Relaxed structures from a DFT study of these cases:
- a 2-atom In cluster on Ru(0001), with a quarter layer of O in hcp hollows (2×2)
- a single In adatom on Ru(0001), with a quarter layer of O in hcp hollows (2×2)
- a 3-atom In cluster on Ru(0001), with a quarter layer of O in hcp hollows (2×2)
- a 4-atom In cluster on Ru(0001), with a quarter layer of O in hcp hollows (2×2)
- a 5-atom In cluster on Ru(0001), with a quarter layer of O in hcp hollows (2×2)
- a 6-atom In cluster on Ru(0001), with a quarter layer of O in hcp hollows (2×2)

They can include metastable forms and reference structures, such as a clean host or a free molecule. Learned potentials proposed many of the starting structures, and made any amorphous part.

A slab (In6O4Ru64), relaxed in PBEsol with the first 32 atoms held:
74
Lattice="10.788 0 0 -5.394 9.3427 0 0 0 26" pbc="T T F"
Ru -0.004 1.56 2
Ru 2.693 1.56 2
Ru 5.39 1.56 2
Ru 8.087 1.56 2
Ru -1.353 3.896 2
Ru 1.344 3.896 2
Ru 4.041 3.896 2
Ru 6.738 3.896 2
Ru -2.701 6.231 2
Ru -0.004 6.231 2
Ru 2.693 6.231 2
Ru 5.39 6.231 2
Ru -4.05 8.567 2
Ru -1.353 8.567 2
Ru 1.344 8.567 2
Ru 4.041 8.567 2
Ru 1.344 0.781 4.126
Ru 4.041 0.781 4.126
Ru 6.738 0.781 4.126
Ru 9.435 0.781 4.126
Ru -0.004 3.117 4.126
Ru 2.693 3.117 4.126
Ru 5.39 3.117 4.126
Ru 8.087 3.117 4.126
Ru -1.353 5.453 4.126
Ru 1.344 5.453 4.126
Ru 4.041 5.453 4.126
Ru 6.738 5.453 4.126
Ru -2.701 7.788 4.126
Ru -0.004 7.788 4.126
Ru 2.693 7.788 4.126
Ru 5.39 7.788 4.126
Ru 2.695 1.534 6.234
Ru -0.006 1.561 6.211
Ru 5.388 1.559 6.197
Ru 4.061 3.917 6.242
Ru -2.702 6.233 6.197
Ru -0.004 6.208 6.249
Ru 2.696 6.229 6.242
Ru 5.381 6.204 6.242
Ru -4.027 8.578 6.234
Ru -1.364 8.573 6.248
Ru 1.364 8.578 6.249
Ru 8.087 1.548 6.265
Ru -1.342 3.902 6.265
Ru 1.326 3.908 6.251
Ru 6.734 3.898 6.262
Ru 4.021 8.576 6.251
Ru 1.415 0.741 8.34
Ru 3.962 0.736 8.341
Ru 2.713 3.109 8.261
Ru 5.371 3.151 8.343
Ru 6.698 5.452 8.343
Ru -0.007 7.79 8.255
Ru 5.407 7.775 8.261
Ru -2.701 7.88 8.341
Ru 6.762 0.738 8.351
Ru 9.404 0.754 8.371
Ru 8.085 3.118 8.383
Ru 0.004 3.157 8.371
Ru 1.279 5.433 8.364
Ru 4.118 5.408 8.384
Ru -1.303 5.453 8.351
Ru 2.677 7.854 8.365
O 5.321 1.51 9.533
O 2.679 6.239 9.535
O -2.693 6.316 9.533
O 0.072 1.516 9.588
In 7.96 1.316 10.74
In -1.203 4.127 10.74
In 6.121 4.251 10.744
In 1.781 3.461 10.75
In 4.633 8.405 10.75
In 7.821 3.271 13.031
